Relaxed structures from a DFT study of SiH4 adsorbed on fluorinated monoclinic ZrO2(001), with 7.5 bridging F per nm²

They can include metastable forms and reference structures, such as a clean host or a free molecule. Learned potentials proposed many of the starting structures, and made any amorphous part.

A slab (F16H4O56SiZr32), relaxed in r2SCAN+rVV10 with the first 28 atoms held:
109
Lattice="10.2553 0 0 0 10.4642 0 0 0 27" pbc="T T F"
F 4.083 1.177 5
F 9.21 1.177 5.001
F 4.082 6.41 5.001
F 9.21 6.41 5
O 4.286 3.775 5.25
O 9.414 3.775 5.249
O 4.287 9.007 5.25
O 9.413 9.007 5.25
F 1.43 0.992 5.605
F 6.557 0.99 5.606
F 1.429 6.222 5.605
F 6.558 6.223 5.606
Zr 3.063 4.962 6.159
Zr 8.192 4.962 6.159
Zr 3.063 10.194 6.159
Zr 8.191 10.194 6.16
Zr 0.015 2.413 6.381
Zr 5.142 2.413 6.381
Zr 0.015 7.645 6.381
Zr 5.143 7.645 6.382
O 1.687 3.578 6.772
O 6.816 3.578 6.772
O 1.687 8.81 6.772
O 6.815 8.811 6.773
O 3.662 1.249 7.48
O 8.789 1.249 7.48
O 3.662 6.481 7.479
O 8.79 6.48 7.48
O 4.071 3.919 7.795
O 9.2 3.919 7.795
O 4.07 9.152 7.798
O 9.201 9.152 7.796
O 0.893 1.598 8.279
O 6.018 1.602 8.281
O 0.892 6.831 8.277
O 6.019 6.834 8.279
Zr 2.493 2.801 8.704
Zr 7.621 2.8 8.703
Zr 2.491 8.034 8.705
Zr 7.622 8.033 8.703
Zr 4.765 0.229 9.135
Zr 9.897 0.228 9.136
Zr 4.766 5.46 9.132
Zr 9.892 5.461 9.133
O 1.285 4.242 9.496
O 6.415 4.244 9.493
O 1.288 9.475 9.502
O 6.419 9.482 9.488
O 3.196 1.334 10.091
O 8.326 1.334 10.089
O 3.197 6.567 10.087
O 8.325 6.566 10.086
O 3.653 3.882 10.389
O 8.78 3.883 10.39
O 3.654 9.119 10.395
O 8.785 9.115 10.388
O 0.434 0.971 10.993
O 5.557 0.964 10.993
O 0.436 6.207 10.984
O 5.557 6.196 10.987
Zr 2.089 4.989 11.341
Zr 7.214 4.986 11.342
Zr 7.218 10.22 11.341
Zr 2.095 10.226 11.356
Zr 4.352 2.419 11.778
Zr 9.479 2.421 11.776
Zr 4.356 7.656 11.773
Zr 9.489 7.656 11.773
O 0.836 3.611 12.186
O 5.976 3.592 12.178
O 0.85 8.837 12.19
O 5.99 8.813 12.159
O 2.767 1.309 12.704
O 7.889 1.301 12.697
O 2.764 6.54 12.69
O 7.905 6.53 12.688
O 3.198 3.979 12.983
O 8.327 3.972 12.991
O 3.21 9.217 13.005
O 8.336 9.207 12.986
O -0.001 1.676 13.723
O 5.129 1.679 13.731
O 0.015 6.902 13.723
O 5.143 6.895 13.706
Zr 1.699 2.805 14.084
Zr 6.831 2.798 14.089
Zr 1.708 8.038 14.09
Zr 6.844 8.015 14.069
Zr 8.897 0.267 14.331
Zr 3.773 5.508 14.318
Zr 8.908 5.496 14.328
Zr 3.775 0.28 14.372
F 5.467 4.305 14.797
F 5.447 9.448 14.772
F 0.308 9.495 14.84
F 0.323 4.266 14.851
O 2.549 6.682 15.248
O 7.678 6.667 15.246
O 2.497 1.447 15.255
O 7.66 1.436 15.255
F 2.807 4.027 15.471
F 7.918 4.021 15.476
F 2.771 9.265 15.491
F 7.902 9.258 15.468
H 4.771 0.469 16.493
H 5.253 2.814 16.752
Si 4.937 1.571 17.485
H 3.675 1.704 18.239
H 6.062 1.172 18.355

A slab (F16H4O56SiZr32), relaxed in r2SCAN+rVV10 with the first 28 atoms held:
109
Lattice="10.2553 0 0 0 10.4642 0 0 0 27" pbc="T T F"
F 4.083 1.177 5
F 9.21 1.177 5.001
F 4.082 6.41 5.001
F 9.21 6.41 5
O 4.286 3.775 5.25
O 9.414 3.775 5.249
O 4.287 9.007 5.25
O 9.413 9.007 5.25
F 1.43 0.992 5.605
F 6.557 0.99 5.606
F 1.429 6.222 5.605
F 6.558 6.223 5.606
Zr 3.063 4.962 6.159
Zr 8.192 4.962 6.159
Zr 3.063 10.194 6.159
Zr 8.191 10.194 6.16
Zr 0.015 2.413 6.381
Zr 5.142 2.413 6.381
Zr 0.015 7.645 6.381
Zr 5.143 7.645 6.382
O 1.687 3.578 6.772
O 6.816 3.578 6.772
O 1.687 8.81 6.772
O 6.815 8.811 6.773
O 3.662 1.249 7.48
O 8.789 1.249 7.48
O 3.662 6.481 7.479
O 8.79 6.48 7.48
O 4.071 3.919 7.795
O 9.199 3.918 7.795
O 4.072 9.152 7.796
O 9.198 9.152 7.798
O 0.89 1.601 8.28
O 6.02 1.599 8.279
O 0.892 6.833 8.278
O 6.019 6.832 8.278
Zr 2.494 2.8 8.703
Zr 7.621 2.801 8.704
Zr 2.494 8.033 8.703
Zr 7.619 8.034 8.706
Zr 4.769 0.228 9.136
Zr 9.893 0.229 9.135
Zr 4.764 5.461 9.133
Zr 9.893 5.46 9.132
O 1.288 4.244 9.493
O 6.413 4.242 9.496
O 1.291 9.482 9.488
O 6.416 9.475 9.502
O 3.199 1.334 10.089
O 8.324 1.334 10.092
O 3.197 6.566 10.086
O 8.325 6.567 10.087
O 3.653 3.883 10.39
O 8.781 3.882 10.389
O 3.657 9.115 10.388
O 8.782 9.119 10.395
O 0.43 0.964 10.993
O 5.562 0.971 10.993
O 0.43 6.196 10.986
O 5.564 6.207 10.984
Zr 2.086 4.986 11.342
Zr 7.216 4.989 11.341
Zr 2.09 10.22 11.341
Zr 7.223 10.226 11.356
Zr 4.351 2.421 11.776
Zr 9.479 2.419 11.778
Zr 4.361 7.656 11.773
Zr 9.483 7.656 11.773
O 0.848 3.592 12.178
O 5.963 3.611 12.186
O 0.863 8.813 12.159
O 5.978 8.837 12.19
O 2.761 1.301 12.697
O 7.894 1.308 12.704
O 2.777 6.53 12.688
O 7.891 6.54 12.69
O 3.199 3.972 12.991
O 8.325 3.978 12.983
O 3.208 9.207 12.985
O 8.337 9.217 13.005
O 0.002 1.679 13.73
O 5.127 1.676 13.724
O 0.016 6.894 13.705
O 5.143 6.902 13.723
Zr 1.704 2.797 14.089
Zr 6.826 2.805 14.084
Zr 1.717 8.015 14.069
Zr 6.836 8.038 14.091
Zr 3.769 0.267 14.331
Zr 3.78 5.496 14.328
Zr 8.9 5.508 14.318
Zr 8.903 0.28 14.372
F 0.338 4.303 14.798
F 0.319 9.447 14.772
F 5.435 9.494 14.84
F 5.45 4.266 14.851
O 2.55 6.667 15.245
O 7.678 6.683 15.248
O 2.532 1.436 15.255
O 7.625 1.448 15.255
F 2.789 4.021 15.476
F 7.932 4.028 15.471
F 2.774 9.258 15.468
F 7.897 9.266 15.491
H 9.899 0.471 16.486
H 0.11 2.816 16.768
Si 10.04 1.568 17.488
H 8.765 1.69 18.221
H 0.898 1.168 18.374

A slab (F16H4O56SiZr32), relaxed in r2SCAN+rVV10 with the first 28 atoms held:
109
Lattice="10.2553 0 0 0 10.4642 0 0 0 27" pbc="T T F"
F 4.083 1.177 5
F 9.21 1.177 5.001
F 4.082 6.41 5.001
F 9.21 6.41 5
O 4.286 3.775 5.25
O 9.414 3.775 5.249
O 4.287 9.007 5.25
O 9.413 9.007 5.25
F 1.43 0.992 5.605
F 6.557 0.99 5.606
F 1.429 6.222 5.605
F 6.558 6.223 5.606
Zr 3.063 4.962 6.159
Zr 8.192 4.962 6.159
Zr 3.063 10.194 6.159
Zr 8.191 10.194 6.16
Zr 0.015 2.413 6.381
Zr 5.142 2.413 6.381
Zr 0.015 7.645 6.381
Zr 5.143 7.645 6.382
O 1.687 3.578 6.772
O 6.816 3.578 6.772
O 1.687 8.81 6.772
O 6.815 8.811 6.773
O 3.662 1.249 7.48
O 8.789 1.249 7.48
O 3.662 6.481 7.479
O 8.79 6.48 7.48
O 4.071 3.919 7.795
O 9.2 3.919 7.795
O 4.07 9.152 7.798
O 9.201 9.152 7.796
O 0.893 1.598 8.278
O 6.018 1.602 8.281
O 0.892 6.831 8.277
O 6.019 6.833 8.279
Zr 2.493 2.801 8.704
Zr 7.621 2.8 8.703
Zr 2.491 8.034 8.705
Zr 7.622 8.033 8.703
Zr 4.766 0.229 9.135
Zr 9.897 0.228 9.136
Zr 4.766 5.46 9.132
Zr 9.892 5.461 9.133
O 1.285 4.242 9.496
O 6.415 4.244 9.493
O 1.288 9.475 9.502
O 6.419 9.482 9.488
O 3.196 1.334 10.091
O 8.326 1.334 10.089
O 3.197 6.567 10.087
O 8.325 6.566 10.086
O 3.653 3.882 10.389
O 8.78 3.883 10.39
O 3.654 9.119 10.395
O 8.785 9.115 10.388
O 0.434 0.972 10.993
O 5.557 0.964 10.993
O 0.436 6.207 10.984
O 5.557 6.196 10.986
Zr 2.089 4.989 11.341
Zr 7.214 4.986 11.342
Zr 7.218 10.22 11.341
Zr 2.095 10.226 11.356
Zr 4.352 2.419 11.778
Zr 9.479 2.421 11.776
Zr 4.356 7.656 11.773
Zr 9.489 7.656 11.773
O 0.836 3.611 12.186
O 5.975 3.592 12.179
O 0.85 8.837 12.19
O 5.99 8.813 12.159
O 2.767 1.308 12.704
O 7.889 1.301 12.697
O 2.764 6.54 12.69
O 7.905 6.53 12.688
O 3.197 3.978 12.984
O 8.327 3.972 12.991
O 3.21 9.217 13.005
O 8.336 9.207 12.986
O 0 1.676 13.723
O 5.13 1.679 13.731
O 0.015 6.901 13.723
O 5.144 6.894 13.705
Zr 1.699 2.805 14.084
Zr 6.831 2.798 14.089
Zr 1.709 8.038 14.091
Zr 6.845 8.015 14.069
Zr 8.896 0.267 14.331
Zr 3.773 5.508 14.318
Zr 8.908 5.496 14.328
Zr 3.775 0.28 14.372
F 5.465 4.302 14.8
F 5.446 9.447 14.771
F 0.308 9.494 14.84
F 0.322 4.266 14.851
O 2.55 6.683 15.248
O 7.678 6.667 15.246
O 2.498 1.449 15.255
O 7.66 1.437 15.255
F 2.804 4.029 15.471
F 7.917 4.022 15.476
F 2.77 9.266 15.491
F 7.901 9.258 15.468
H 4.773 0.47 16.486
H 5.232 2.817 16.772
Si 4.907 1.567 17.49
H 3.63 1.683 18.219
H 6.018 1.168 18.379

A slab (F16H4O56SiZr32), relaxed in r2SCAN+rVV10 with the first 28 atoms held:
109
Lattice="10.2553 0 0 0 10.4642 0 0 0 27" pbc="T T F"
F 4.083 1.177 5
F 9.21 1.177 5.001
F 4.082 6.41 5.001
F 9.21 6.41 5
O 4.286 3.775 5.25
O 9.414 3.775 5.249
O 4.287 9.007 5.25
O 9.413 9.007 5.25
F 1.43 0.992 5.605
F 6.557 0.99 5.606
F 1.429 6.222 5.605
F 6.558 6.223 5.606
Zr 3.063 4.962 6.159
Zr 8.192 4.962 6.159
Zr 3.063 10.194 6.159
Zr 8.191 10.194 6.16
Zr 0.015 2.413 6.381
Zr 5.142 2.413 6.381
Zr 0.015 7.645 6.381
Zr 5.143 7.645 6.382
O 1.687 3.578 6.772
O 6.816 3.578 6.772
O 1.687 8.81 6.772
O 6.815 8.811 6.773
O 3.662 1.249 7.48
O 8.789 1.249 7.48
O 3.662 6.481 7.479
O 8.79 6.48 7.48
O 4.071 3.919 7.795
O 9.2 3.919 7.795
O 4.07 9.152 7.798
O 9.201 9.152 7.796
O 0.893 1.598 8.278
O 6.018 1.602 8.281
O 0.892 6.831 8.277
O 6.019 6.833 8.279
Zr 2.493 2.801 8.704
Zr 7.621 2.8 8.703
Zr 2.491 8.034 8.705
Zr 7.622 8.033 8.703
Zr 4.766 0.229 9.135
Zr 9.897 0.228 9.136
Zr 4.766 5.46 9.132
Zr 9.892 5.461 9.133
O 1.285 4.242 9.496
O 6.415 4.244 9.493
O 1.288 9.475 9.502
O 6.419 9.482 9.488
O 3.196 1.334 10.091
O 8.326 1.334 10.089
O 3.197 6.567 10.087
O 8.325 6.566 10.086
O 3.653 3.882 10.389
O 8.78 3.883 10.389
O 3.654 9.119 10.395
O 8.785 9.115 10.388
O 0.434 0.972 10.993
O 5.557 0.964 10.993
O 0.436 6.207 10.984
O 5.557 6.196 10.986
Zr 2.089 4.989 11.341
Zr 7.214 4.986 11.342
Zr 7.218 10.22 11.341
Zr 2.095 10.226 11.356
Zr 4.351 2.419 11.778
Zr 9.479 2.421 11.776
Zr 4.356 7.656 11.773
Zr 9.489 7.656 11.773
O 0.836 3.611 12.186
O 5.975 3.593 12.179
O 0.85 8.837 12.19
O 5.99 8.814 12.159
O 2.767 1.308 12.704
O 7.889 1.301 12.697
O 2.764 6.54 12.691
O 7.905 6.53 12.688
O 3.198 3.978 12.984
O 8.327 3.972 12.99
O 3.21 9.217 13.005
O 8.336 9.207 12.986
O -0.001 1.676 13.724
O 5.13 1.679 13.73
O 0.015 6.902 13.723
O 5.144 6.894 13.705
Zr 1.698 2.805 14.084
Zr 6.831 2.798 14.089
Zr 1.709 8.038 14.091
Zr 6.845 8.015 14.069
Zr 8.896 0.267 14.331
Zr 3.773 5.508 14.319
Zr 8.909 5.496 14.328
Zr 3.775 0.28 14.372
F 5.464 4.301 14.8
F 5.446 9.446 14.771
F 0.308 9.495 14.84
F 0.322 4.266 14.851
O 2.551 6.683 15.248
O 7.678 6.668 15.245
O 2.498 1.449 15.255
O 7.66 1.437 15.255
F 2.804 4.029 15.471
F 7.917 4.022 15.476
F 2.77 9.267 15.492
F 7.901 9.258 15.468
H 4.775 0.475 16.481
H 5.219 2.822 16.78
Si 4.899 1.567 17.491
H 3.618 1.673 18.216
H 6.008 1.169 18.382
